Relaxed structures from a DFT study of an adlayer of atomic Si on Si-terminated MnP-type RhSi(011) (axes b < a < c)

They can include metastable forms and reference structures, such as a clean host or a free molecule. Learned potentials proposed many of the starting structures, and made any amorphous part.

A slab (Rh48Si68), relaxed in rev-vdW-DF2 with the first 48 atoms held:
116
Lattice="13.2151 0 0 -5.5688 11.9845 0 0 0 22.5" pbc="T T F"
Si 12.645 1.027 6
Si 5.431 1.414 6
Si 7.949 4.023 6
Si 0.735 4.41 6
Si 3.253 7.019 6
Si 9.255 7.406 6
Si -1.443 10.016 6
Si 4.559 10.403 6
Rh 10.353 0.718 6.726
Rh 1.421 2.201 6.726
Rh 5.657 3.714 6.726
Rh 9.94 5.197 6.726
Rh 0.961 6.71 6.726
Rh 5.244 8.194 6.726
Rh -3.735 9.707 6.726
Rh 0.548 11.19 6.726
Rh 3.475 0.243 6.992
Rh 7.711 1.756 6.992
Rh -1.221 3.239 6.992
Rh 3.015 4.752 6.992
Rh 7.298 6.235 6.992
Rh -1.681 7.748 6.992
Rh 2.602 9.231 6.992
Rh 6.838 10.744 6.992
Si 3.701 2.543 7.718
Si 9.702 2.93 7.718
Si -0.995 5.539 7.718
Si 5.006 5.926 7.718
Si 7.524 8.535 7.718
Si 0.31 8.922 7.718
Si 2.828 11.531 7.718
Si -4.386 11.918 7.718
Si 0.161 2.173 8.795
Si 6.162 2.559 8.795
Si 8.68 5.169 8.795
Si 1.466 5.556 8.795
Si 3.984 8.165 8.795
Si -3.23 8.552 8.795
Si -0.712 11.161 8.795
Si 5.289 11.548 8.795
Rh 6.848 0.35 9.521
Rh 11.084 1.863 9.521
Rh 2.152 3.346 9.521
Rh 6.388 4.859 9.521
Rh -2.544 6.343 9.521
Rh 1.692 7.856 9.521
Rh 5.975 9.339 9.521
Rh -3.004 10.852 9.521
Rh 4.214 1.4 9.785
Rh 8.452 2.929 9.815
Rh -0.474 4.404 9.802
Rh 3.762 5.916 9.815
Rh 8.056 7.4 9.79
Rh -0.949 8.911 9.787
Rh 3.343 10.39 9.767
Rh 7.59 11.932 9.763
Si 9.101 0.705 10.537
Si 1.941 1.082 10.516
Si 4.447 3.689 10.527
Si 10.451 4.091 10.488
Si -0.29 6.717 10.517
Si 5.805 7.052 10.501
Si 8.248 9.716 10.465
Si 1.072 10.065 10.477
Si 4.745 9.382 11.547
Si 5.617 0.39 11.58
Si 11.617 0.797 11.571
Si 0.942 3.387 11.599
Si 9.44 6.373 11.631
Si 2.236 6.762 11.571
Si -2.487 9.749 11.604
Si 6.936 3.808 11.664
Rh 6.767 10.615 12.238
Rh 3.319 0.099 12.381
Rh 7.623 1.555 12.405
Rh -1.371 3.056 12.37
Rh 2.916 4.551 12.425
Rh 7.153 6.116 12.444
Rh -1.779 7.544 12.408
Rh 2.484 9.084 12.351
Rh 4.483 7.059 12.545
Rh 8.732 8.556 12.527
Rh -0.23 10.053 12.456
Rh 0.681 1.126 12.634
Rh 4.981 2.582 12.615
Rh 9.202 4.064 12.556
Rh 0.271 5.564 12.592
Rh 4.099 11.542 12.635
Si 1.701 11.286 13.245
Si 2.659 2.341 13.348
Si 5.212 4.841 13.339
Si -2.057 5.328 13.336
Si 0.553 7.918 13.301
Si 6.392 8.398 13.261
Si -4.158 10.845 13.282
Si 9.973 1.823 13.369
Si -0.55 2.211 14.415
Si 1.907 5.496 14.401
Si 5.588 10.41 14.39
Si 6.468 1.437 14.546
Si 3.06 7.697 14.466
Si -1.936 11.241 14.64
Si 3.242 10.06 14.73
Si 7.358 11.886 14.829
Si 9.018 4.879 14.86
Si 7.604 6.779 14.872
Si -2.001 7.74 14.874
Si 8.518 2.583 15.018
Si -0.208 4.487 14.95
Si 5.188 6.468 15.024
Si 9.047 8.614 14.998
Si -0.338 9.513 15.013
Si 4.114 1.536 15.057
Si 1.371 11.163 15.783
Si -2.129 5.578 15.895
Si -3.998 10.783 15.872

A slab (Rh48Si68), relaxed in rev-vdW-DF2 with the first 48 atoms held:
116
Lattice="13.2151 0 0 -5.5688 11.9845 0 0 0 22.5" pbc="T T F"
Si 12.645 1.027 6
Si 5.431 1.414 6
Si 7.949 4.023 6
Si 0.735 4.41 6
Si 3.253 7.019 6
Si 9.255 7.406 6
Si -1.443 10.016 6
Si 4.559 10.403 6
Rh 10.353 0.718 6.726
Rh 1.421 2.201 6.726
Rh 5.657 3.714 6.726
Rh 9.94 5.197 6.726
Rh 0.961 6.71 6.726
Rh 5.244 8.194 6.726
Rh -3.735 9.707 6.726
Rh 0.548 11.19 6.726
Rh 3.475 0.243 6.992
Rh 7.711 1.756 6.992
Rh -1.221 3.239 6.992
Rh 3.015 4.752 6.992
Rh 7.298 6.235 6.992
Rh -1.681 7.748 6.992
Rh 2.602 9.231 6.992
Rh 6.838 10.744 6.992
Si 3.701 2.543 7.718
Si 9.702 2.93 7.718
Si -0.995 5.539 7.718
Si 5.006 5.926 7.718
Si 7.524 8.535 7.718
Si 0.31 8.922 7.718
Si 2.828 11.531 7.718
Si -4.386 11.918 7.718
Si 0.161 2.173 8.795
Si 6.162 2.559 8.795
Si 8.68 5.169 8.795
Si 1.466 5.556 8.795
Si 3.984 8.165 8.795
Si -3.23 8.552 8.795
Si -0.712 11.161 8.795
Si 5.289 11.548 8.795
Rh 6.848 0.35 9.521
Rh 11.084 1.863 9.521
Rh 2.152 3.346 9.521
Rh 6.388 4.859 9.521
Rh -2.544 6.343 9.521
Rh 1.692 7.856 9.521
Rh 5.975 9.339 9.521
Rh -3.004 10.852 9.521
Rh 4.223 1.405 9.788
Rh 8.452 2.934 9.824
Rh -0.469 4.401 9.786
Rh 3.763 5.932 9.798
Rh 8.052 7.395 9.788
Rh -0.944 8.925 9.785
Rh 3.359 10.399 9.778
Rh 7.587 11.917 9.769
Si 1.086 10.068 10.45
Si 9.101 0.714 10.527
Si 1.947 1.078 10.501
Si 4.433 3.73 10.472
Si 10.449 4.096 10.498
Si -0.297 6.719 10.501
Si 8.242 9.704 10.494
Si 5.82 7.035 10.557
Si 2.233 6.742 11.544
Si 5.601 0.363 11.594
Si 11.614 0.756 11.565
Si 0.973 3.346 11.597
Si 9.445 6.381 11.639
Si 4.77 9.356 11.571
Si -2.501 9.721 11.612
Si 6.948 3.822 11.679
Rh 3.28 0.066 12.337
Rh -1.374 3.033 12.325
Rh 2.463 9.085 12.307
Rh 6.748 10.579 12.299
Rh 7.603 1.535 12.384
Rh 4.948 2.521 12.422
Rh 2.945 4.556 12.364
Rh -1.729 7.557 12.377
Rh 0.293 5.508 12.519
Rh 7.135 6.099 12.485
Rh 8.732 8.539 12.542
Rh -0.233 10.041 12.454
Rh 0.653 1.109 12.564
Rh 9.223 4.081 12.595
Rh 4.446 7.084 12.575
Rh 4.083 11.521 12.614
Si 1.685 11.306 13.249
Si 9.992 1.829 13.312
Si -1.993 5.339 13.314
Si 0.54 7.841 13.272
Si -4.159 10.856 13.319
Si 2.684 2.317 13.371
Si 5.235 4.873 13.37
Si 6.348 8.312 13.455
Si 1.962 5.477 14.332
Si 2.884 7.782 14.338
Si -0.448 2.256 14.363
Si 5.555 10.463 14.409
Si 6.944 1.634 14.75
Si 9.139 5.125 14.81
Si 3.235 10.101 14.763
Si -2.164 11.953 14.822
Si 5.086 3.055 14.879
Si -0.147 4.544 14.949
Si 7.796 7.087 14.922
Si -1.472 8.059 14.867
Si -3.754 8.732 14.859
Si -0.473 10.309 14.92
Si 7.332 11.919 14.866
Si 8.965 2.783 15.152
Si 3.052 2.179 15.711
Si 1.465 11.394 15.793
Si -1.96 5.834 15.867
Si -3.992 10.857 15.882

A slab (Rh48Si68), relaxed in rev-vdW-DF2 with the first 48 atoms held:
116
Lattice="13.2151 0 0 -5.5688 11.9845 0 0 0 22.5" pbc="T T F"
Si 12.645 1.027 6
Si 5.431 1.414 6
Si 7.949 4.023 6
Si 0.735 4.41 6
Si 3.253 7.019 6
Si 9.255 7.406 6
Si -1.443 10.016 6
Si 4.559 10.403 6
Rh 10.353 0.718 6.726
Rh 1.421 2.201 6.726
Rh 5.657 3.714 6.726
Rh 9.94 5.197 6.726
Rh 0.961 6.71 6.726
Rh 5.244 8.194 6.726
Rh -3.735 9.707 6.726
Rh 0.548 11.19 6.726
Rh 3.475 0.243 6.992
Rh 7.711 1.756 6.992
Rh -1.221 3.239 6.992
Rh 3.015 4.752 6.992
Rh 7.298 6.235 6.992
Rh -1.681 7.748 6.992
Rh 2.602 9.231 6.992
Rh 6.838 10.744 6.992
Si 3.701 2.543 7.718
Si 9.702 2.93 7.718
Si -0.995 5.539 7.718
Si 5.006 5.926 7.718
Si 7.524 8.535 7.718
Si 0.31 8.922 7.718
Si 2.828 11.531 7.718
Si -4.386 11.918 7.718
Si 0.161 2.173 8.795
Si 6.162 2.559 8.795
Si 8.68 5.169 8.795
Si 1.466 5.556 8.795
Si 3.984 8.165 8.795
Si -3.23 8.552 8.795
Si -0.712 11.161 8.795
Si 5.289 11.548 8.795
Rh 6.848 0.35 9.521
Rh 11.084 1.863 9.521
Rh 2.152 3.346 9.521
Rh 6.388 4.859 9.521
Rh -2.544 6.343 9.521
Rh 1.692 7.856 9.521
Rh 5.975 9.339 9.521
Rh -3.004 10.852 9.521
Rh 4.226 1.415 9.815
Rh 8.45 2.93 9.827
Rh -0.477 4.406 9.776
Rh 3.765 5.919 9.803
Rh 8.055 7.397 9.791
Rh -0.945 8.921 9.795
Rh 3.357 10.399 9.771
Rh 7.588 11.915 9.771
Si 9.095 0.71 10.524
Si 1.95 1.075 10.487
Si 4.462 3.707 10.531
Si 10.44 4.1 10.488
Si -0.3 6.717 10.505
Si 5.814 7.04 10.542
Si 8.25 9.698 10.493
Si 1.075 10.083 10.451
Si 11.604 0.744 11.548
Si 2.231 6.753 11.537
Si 5.604 0.41 11.621
Si 0.936 3.389 11.555
Si 9.456 6.384 11.643
Si 4.779 9.36 11.565
Si -2.492 9.732 11.614
Si 6.931 3.799 11.68
Rh -1.372 3.044 12.283
Rh 2.474 9.096 12.276
Rh 6.756 10.577 12.293
Rh 3.287 0.052 12.37
Rh 7.617 1.541 12.404
Rh 2.927 4.577 12.376
Rh -1.724 7.563 12.429
Rh 0.641 1.099 12.546
Rh 7.14 6.101 12.458
Rh -0.219 10.05 12.468
Rh 4.936 2.569 12.615
Rh 9.218 4.065 12.596
Rh 0.295 5.535 12.551
Rh 4.443 7.09 12.57
Rh 8.74 8.539 12.554
Rh 4.096 11.52 12.617
Si 2.554 2.36 13.233
Si 0.565 7.882 13.248
Si 1.704 11.301 13.241
Si 10.025 1.825 13.294
Si 5.231 4.916 13.33
Si -2.004 5.326 13.311
Si -4.168 10.846 13.302
Si 6.361 8.305 13.437
Si -0.507 2.244 14.339
Si 2.881 7.801 14.328
Si 1.974 5.484 14.368
Si 5.585 10.432 14.416
Si 7.022 1.607 14.754
Si 9.142 5.069 14.826
Si 3.265 10.107 14.761
Si -2.068 11.611 14.775
Si 7.346 11.917 14.834
Si -0.142 4.516 14.927
Si 7.755 7.015 14.923
Si -1.61 7.933 14.902
Si -3.837 8.699 14.912
Si -0.364 10.031 14.977
Si 3.685 1.922 15.144
Si 5.481 3.333 15.113
Si 9.067 2.712 15.187
Si 1.485 11.338 15.807
Si -1.968 5.736 15.88
Si -4.012 10.835 15.907

A slab (Rh48Si72), relaxed in rev-vdW-DF2 with the first 48 atoms held:
120
Lattice="13.2151 0 0 -5.5688 11.9845 0 0 0 22.5" pbc="T T F"
Si 12.645 1.027 6
Si 5.431 1.414 6
Si 7.949 4.023 6
Si 0.735 4.41 6
Si 3.253 7.019 6
Si 9.255 7.406 6
Si -1.443 10.016 6
Si 4.559 10.403 6
Rh 10.353 0.718 6.726
Rh 1.421 2.201 6.726
Rh 5.657 3.714 6.726
Rh 9.94 5.197 6.726
Rh 0.961 6.71 6.726
Rh 5.244 8.194 6.726
Rh -3.735 9.707 6.726
Rh 0.548 11.19 6.726
Rh 3.475 0.243 6.992
Rh 7.711 1.756 6.992
Rh -1.221 3.239 6.992
Rh 3.015 4.752 6.992
Rh 7.298 6.235 6.992
Rh -1.681 7.748 6.992
Rh 2.602 9.231 6.992
Rh 6.838 10.744 6.992
Si 3.701 2.543 7.718
Si 9.702 2.93 7.718
Si -0.995 5.539 7.718
Si 5.006 5.926 7.718
Si 7.524 8.535 7.718
Si 0.31 8.922 7.718
Si 2.828 11.531 7.718
Si -4.386 11.918 7.718
Si 0.161 2.173 8.795
Si 6.162 2.559 8.795
Si 8.68 5.169 8.795
Si 1.466 5.556 8.795
Si 3.984 8.165 8.795
Si -3.23 8.552 8.795
Si -0.712 11.161 8.795
Si 5.289 11.548 8.795
Rh 6.848 0.35 9.521
Rh 11.084 1.863 9.521
Rh 2.152 3.346 9.521
Rh 6.388 4.859 9.521
Rh -2.544 6.343 9.521
Rh 1.692 7.856 9.521
Rh 5.975 9.339 9.521
Rh -3.004 10.852 9.521
Rh 4.227 1.414 9.817
Rh 8.449 2.916 9.839
Rh -0.471 4.402 9.752
Rh 3.745 5.92 9.777
Rh 8.057 7.404 9.796
Rh -0.936 8.925 9.814
Rh 3.352 10.391 9.769
Rh 7.57 11.892 9.797
Si 9.09 0.706 10.535
Si 1.931 1.064 10.494
Si 4.429 3.718 10.488
Si 10.462 4.087 10.471
Si -0.284 6.698 10.504
Si 5.774 7.074 10.456
Si 8.231 9.699 10.525
Si 1.094 10.074 10.478
Si 5.665 0.45 11.635
Si 11.605 0.726 11.579
Si 0.921 3.374 11.572
Si 6.96 3.779 11.595
Si 9.477 6.364 11.629
Si 2.189 6.769 11.61
Si 4.763 9.41 11.579
Si -2.457 9.727 11.607
Rh -1.362 3.035 12.232
Rh 2.916 4.537 12.328
Rh 3.341 0.075 12.37
Rh 7.171 6.088 12.36
Rh 4.457 7.103 12.417
Rh -1.749 7.509 12.406
Rh 2.467 9.113 12.37
Rh 0.28 5.523 12.541
Rh -0.207 10.095 12.475
Rh 6.76 10.557 12.478
Rh 0.673 1.083 12.581
Rh 7.65 1.598 12.584
Rh 4.965 2.624 12.615
Rh 9.234 4.066 12.583
Rh 8.786 8.539 12.581
Rh 4.108 11.588 12.559
Si 2.63 2.303 13.192
Si 5.178 5 13.203
Si -1.97 5.248 13.338
Si 0.482 7.895 13.283
Si 6.376 8.274 13.282
Si -4.078 10.835 13.284
Si 1.736 11.331 13.32
Si 10.009 1.883 13.356
Si -0.792 2.126 14.428
Si 7.727 4.866 14.43
Si 6.344 2.879 14.58
Si 2.58 7.96 14.582
Si 3.392 10.136 14.699
Si 5.722 10.251 14.706
Si 0.111 4.3 14.789
Si 2.547 4.371 14.777
Si 7.477 11.82 14.795
Si -1.929 11.852 14.811
Si 7.867 7.176 14.895
Si -1.546 7.472 14.868
Si -3.545 8.682 14.88
Si -0.035 10.445 14.937
Si 8.062 1.371 15.045
Si 4.257 6.34 15.001
Si 4.048 2.233 15.205
Si 9.782 4.079 15.187
Si 5.908 8.103 15.843
Si 10.301 1.877 15.855
Si 0.466 8.288 15.888
Si -3.808 10.827 15.886
Si -1.672 5.394 15.964
Si 1.87 11.337 16.023

A slab (Rh48Si72), relaxed in rev-vdW-DF2 with the first 48 atoms held:
120
Lattice="13.2151 0 0 -5.5688 11.9845 0 0 0 22.5" pbc="T T F"
Si 12.645 1.027 6
Si 5.431 1.414 6
Si 7.949 4.023 6
Si 0.735 4.41 6
Si 3.253 7.019 6
Si 9.255 7.406 6
Si -1.443 10.016 6
Si 4.559 10.403 6
Rh 10.353 0.718 6.726
Rh 1.421 2.201 6.726
Rh 5.657 3.714 6.726
Rh 9.94 5.197 6.726
Rh 0.961 6.71 6.726
Rh 5.244 8.194 6.726
Rh -3.735 9.707 6.726
Rh 0.548 11.19 6.726
Rh 3.475 0.243 6.992
Rh 7.711 1.756 6.992
Rh -1.221 3.239 6.992
Rh 3.015 4.752 6.992
Rh 7.298 6.235 6.992
Rh -1.681 7.748 6.992
Rh 2.602 9.231 6.992
Rh 6.838 10.744 6.992
Si 3.701 2.543 7.718
Si 9.702 2.93 7.718
Si -0.995 5.539 7.718
Si 5.006 5.926 7.718
Si 7.524 8.535 7.718
Si 0.31 8.922 7.718
Si 2.828 11.531 7.718
Si -4.386 11.918 7.718
Si 0.161 2.173 8.795
Si 6.162 2.559 8.795
Si 8.68 5.169 8.795
Si 1.466 5.556 8.795
Si 3.984 8.165 8.795
Si -3.23 8.552 8.795
Si -0.712 11.161 8.795
Si 5.289 11.548 8.795
Rh 6.848 0.35 9.521
Rh 11.084 1.863 9.521
Rh 2.152 3.346 9.521
Rh 6.388 4.859 9.521
Rh -2.544 6.343 9.521
Rh 1.692 7.856 9.521
Rh 5.975 9.339 9.521
Rh -3.004 10.852 9.521
Rh 4.226 1.406 9.837
Rh 8.442 2.916 9.813
Rh -0.474 4.399 9.777
Rh 3.761 5.917 9.775
Rh 8.054 7.404 9.798
Rh -0.945 8.916 9.808
Rh 3.363 10.408 9.781
Rh 7.583 11.919 9.792
Si 1.049 10.099 10.438
Si 9.093 0.725 10.51
Si 1.948 1.068 10.522
Si 4.433 3.711 10.497
Si 10.458 4.078 10.478
Si -0.289 6.696 10.527
Si 5.762 7.07 10.487
Si 8.247 9.722 10.468
Si 2.214 6.72 11.545
Si 5.647 0.408 11.62
Si 11.65 0.757 11.579
Si 0.947 3.382 11.575
Si 6.931 3.739 11.632
Si 9.441 6.356 11.602
Si 4.787 9.356 11.598
Si -2.455 9.796 11.647
Rh 2.448 9.029 12.157
Rh -1.351 3.102 12.324
Rh 2.944 4.58 12.313
Rh 7.105 6.064 12.342
Rh 6.782 10.526 12.333
Rh -1.753 7.544 12.397
Rh 3.309 0.101 12.546
Rh 7.648 1.568 12.546
Rh 9.191 4.067 12.537
Rh 8.804 8.52 12.453
Rh -0.18 10.059 12.541
Rh 4.11 11.524 12.514
Rh 0.657 1.115 12.586
Rh 4.949 2.577 12.615
Rh 0.296 5.574 12.613
Rh 4.478 7.123 12.572
Si 1.837 11.199 13.243
Si 10.033 1.818 13.307
Si 2.647 2.371 13.339
Si 5.226 4.893 13.341
Si -2.092 5.349 13.255
Si 0.613 7.872 13.309
Si 6.533 8.27 13.327
Si -4.242 10.834 13.327
Si 3.091 8.233 14.284
Si -0.76 1.945 14.445
Si 6.261 1.383 14.528
Si 1.795 4.529 14.481
Si -0.752 11.396 14.508
Si -0.527 4.236 14.735
Si 7.095 6.141 14.773
Si -2.09 7.648 14.827
Si 6.693 10.404 14.788
Si 8.986 4.789 14.882
Si 3.504 6.046 14.862
Si 9.079 8.69 14.928
Si 2.667 0.352 14.961
Si 8.396 2.516 14.97
Si 4.67 11.486 14.951
Si 4.753 2.983 15.186
Si -0.239 9.119 15.17
Si 2.708 10.312 15.297
Si 10.495 1.613 15.864
Si 2.515 2.587 15.873
Si -2.201 5.505 15.885
Si 6.923 8.241 15.906
Si -4.432 10.795 15.922
Si 5.345 5.1 16.001

A slab (Rh48Si74), relaxed in rev-vdW-DF2 with the first 48 atoms held:
122
Lattice="13.2151 0 0 -5.5688 11.9845 0 0 0 22.5" pbc="T T F"
Si 12.645 1.027 6
Si 5.431 1.414 6
Si 7.949 4.023 6
Si 0.735 4.41 6
Si 3.253 7.019 6
Si 9.255 7.406 6
Si -1.443 10.016 6
Si 4.559 10.403 6
Rh 10.353 0.718 6.726
Rh 1.421 2.201 6.726
Rh 5.657 3.714 6.726
Rh 9.94 5.197 6.726
Rh 0.961 6.71 6.726
Rh 5.244 8.194 6.726
Rh -3.735 9.707 6.726
Rh 0.548 11.19 6.726
Rh 3.475 0.243 6.992
Rh 7.711 1.756 6.992
Rh -1.221 3.239 6.992
Rh 3.015 4.752 6.992
Rh 7.298 6.235 6.992
Rh -1.681 7.748 6.992
Rh 2.602 9.231 6.992
Rh 6.838 10.744 6.992
Si 3.701 2.543 7.718
Si 9.702 2.93 7.718
Si -0.995 5.539 7.718
Si 5.006 5.926 7.718
Si 7.524 8.535 7.718
Si 0.31 8.922 7.718
Si 2.828 11.531 7.718
Si -4.386 11.918 7.718
Si 0.161 2.173 8.795
Si 6.162 2.559 8.795
Si 8.68 5.169 8.795
Si 1.466 5.556 8.795
Si 3.984 8.165 8.795
Si -3.23 8.552 8.795
Si -0.712 11.161 8.795
Si 5.289 11.548 8.795
Rh 6.848 0.35 9.521
Rh 11.084 1.863 9.521
Rh 2.152 3.346 9.521
Rh 6.388 4.859 9.521
Rh -2.544 6.343 9.521
Rh 1.692 7.856 9.521
Rh 5.975 9.339 9.521
Rh -3.004 10.852 9.521
Rh 8.447 2.908 9.747
Rh 4.228 1.406 9.782
Rh -0.466 4.397 9.836
Rh 3.747 5.927 9.772
Rh 8.053 7.408 9.78
Rh -0.94 8.905 9.779
Rh 3.361 10.407 9.842
Rh 7.567 11.911 9.78
Si 4.388 3.734 10.449
Si 9.104 0.726 10.521
Si 1.936 1.087 10.49
Si 10.46 4.047 10.521
Si -0.261 6.702 10.497
Si 5.736 7.099 10.481
Si 8.218 9.712 10.476
Si 1.077 10.055 10.516
Si 6.946 3.705 11.527
Si 5.651 0.341 11.613
Si 11.631 0.768 11.625
Si 9.469 6.342 11.58
Si 2.27 6.788 11.622
Si 4.754 9.366 11.631
Si -2.438 9.729 11.557
Si 0.95 3.344 11.65
Rh 7.14 6.024 12.183
Rh 3.33 0.042 12.315
Rh 7.648 1.562 12.347
Rh 2.934 4.541 12.341
Rh -1.758 7.536 12.341
Rh 4.959 2.5 12.415
Rh 2.442 9.087 12.445
Rh 6.751 10.531 12.405
Rh 0.665 1.067 12.527
Rh -1.393 3.074 12.482
Rh 8.812 8.536 12.487
Rh -0.206 10.077 12.526
Rh 9.183 4.125 12.553
Rh 0.285 5.565 12.563
Rh 4.52 7.105 12.601
Rh 4.073 11.57 12.629
Si 5.277 4.796 13.207
Si -4.123 10.823 13.243
Si 9.895 1.896 13.325
Si -2.005 5.277 13.319
Si 0.581 7.848 13.307
Si 6.614 8.143 13.308
Si 2.763 2.189 13.39
Si 1.745 11.319 13.421
Si 7.451 5.422 14.496
Si 5.5 10.454 14.488
Si -1.834 11.128 14.517
Si 5.848 2.432 14.636
Si 8.095 3.066 14.635
Si 1.882 4.54 14.594
Si -2.822 7.281 14.569
Si 0.22 2.081 14.732
Si 3.752 5.887 14.744
Si -1.142 8.891 14.701
Si 7.438 11.769 14.821
Si 4.676 8.129 14.95
Si 2.436 8.978 14.868
Si 11.454 3.246 14.95
Si 8.587 8.656 15.036
Si 9.471 0.018 15.135
Si 0.1 5.88 15.09
Si 5.729 0.161 15.214
Si 2.292 2.521 15.72
Si 5.478 4.545 15.74
Si -3.882 10.759 15.843
Si -2.054 5.422 15.933
Si 6.825 7.335 15.883
Si 0.624 7.965 15.981
Si 2.006 11.009 16.041
Si 9.72 2.136 16.073

A slab (Rh48Si74), relaxed in rev-vdW-DF2 with the first 48 atoms held:
122
Lattice="13.2151 0 0 -5.5688 11.9845 0 0 0 22.5" pbc="T T F"
Si 12.645 1.027 6
Si 5.431 1.414 6
Si 7.949 4.023 6
Si 0.735 4.41 6
Si 3.253 7.019 6
Si 9.255 7.406 6
Si -1.443 10.016 6
Si 4.559 10.403 6
Rh 10.353 0.718 6.726
Rh 1.421 2.201 6.726
Rh 5.657 3.714 6.726
Rh 9.94 5.197 6.726
Rh 0.961 6.71 6.726
Rh 5.244 8.194 6.726
Rh -3.735 9.707 6.726
Rh 0.548 11.19 6.726
Rh 3.475 0.243 6.992
Rh 7.711 1.756 6.992
Rh -1.221 3.239 6.992
Rh 3.015 4.752 6.992
Rh 7.298 6.235 6.992
Rh -1.681 7.748 6.992
Rh 2.602 9.231 6.992
Rh 6.838 10.744 6.992
Si 3.701 2.543 7.718
Si 9.702 2.93 7.718
Si -0.995 5.539 7.718
Si 5.006 5.926 7.718
Si 7.524 8.535 7.718
Si 0.31 8.922 7.718
Si 2.828 11.531 7.718
Si -4.386 11.918 7.718
Si 0.161 2.173 8.795
Si 6.162 2.559 8.795
Si 8.68 5.169 8.795
Si 1.466 5.556 8.795
Si 3.984 8.165 8.795
Si -3.23 8.552 8.795
Si -0.712 11.161 8.795
Si 5.289 11.548 8.795
Rh 6.848 0.35 9.521
Rh 11.084 1.863 9.521
Rh 2.152 3.346 9.521
Rh 6.388 4.859 9.521
Rh -2.544 6.343 9.521
Rh 1.692 7.856 9.521
Rh 5.975 9.339 9.521
Rh -3.004 10.852 9.521
Rh -0.947 8.91 9.75
Rh 4.238 1.411 9.798
Rh 8.446 2.933 9.766
Rh -0.468 4.41 9.828
Rh 3.751 5.919 9.785
Rh 8.052 7.387 9.787
Rh 3.35 10.399 9.803
Rh 7.582 11.918 9.805
Si 9.085 0.739 10.496
Si 1.954 1.081 10.474
Si 4.421 3.71 10.498
Si 10.463 4.067 10.494
Si -0.294 6.725 10.492
Si 5.788 7.054 10.465
Si 8.235 9.71 10.468
Si 1.052 10.076 10.524
Si -2.452 9.729 11.549
Si 5.675 0.368 11.639
Si 11.641 0.738 11.604
Si 0.902 3.345 11.623
Si 6.915 3.76 11.608
Si 9.441 6.353 11.604
Si 2.227 6.732 11.591
Si 4.736 9.344 11.591
Rh 3.322 0.04 12.296
Rh -1.737 7.54 12.339
Rh 7.669 1.581 12.364
Rh -1.398 3.033 12.382
Rh 2.925 4.499 12.361
Rh 7.108 6.054 12.414
Rh 4.431 7.047 12.445
Rh 2.413 9.096 12.364
Rh 6.731 10.49 12.351
Rh 0.675 1.045 12.521
Rh 4.976 2.523 12.538
Rh 9.188 4.091 12.54
Rh 0.277 5.542 12.53
Rh 8.778 8.494 12.481
Rh 4.09 11.516 12.484
Rh -0.217 10.101 12.582
Si 9.956 1.783 13.273
Si 2.638 2.273 13.288
Si 5.145 4.863 13.299
Si -2.063 5.333 13.291
Si 0.609 7.836 13.256
Si 6.504 8.245 13.255
Si -4.105 10.784 13.272
Si 1.787 11.361 13.377
Si -1.655 11.047 14.437
Si -3.374 8.132 14.611
Si -1.127 8.713 14.603
Si 5.896 10.359 14.628
Si 8.188 2.746 14.671
Si 8.656 5.037 14.702
Si 4.059 7.776 14.656
Si 5.888 2.827 14.847
Si 11.783 2.829 14.825
Si 2.917 4.57 14.828
Si 4.232 1.275 14.945
Si 0.555 1.691 14.887
Si 0.972 5.839 14.895
Si 6.684 6.224 14.871
Si 2.289 9.212 14.87
Si 4.014 11.665 15.012
Si 7.832 11.454 15.275
Si -1.098 4.997 15.501
Si -3.465 10.217 15.79
Si 1.814 11.344 15.768
Si 9.976 1.794 15.942
Si 5.053 4.796 15.887
Si 0.655 7.905 15.932
Si 5.998 8.289 15.892
Si 2.469 2.503 15.96
Si 10.169 6.221 15.996
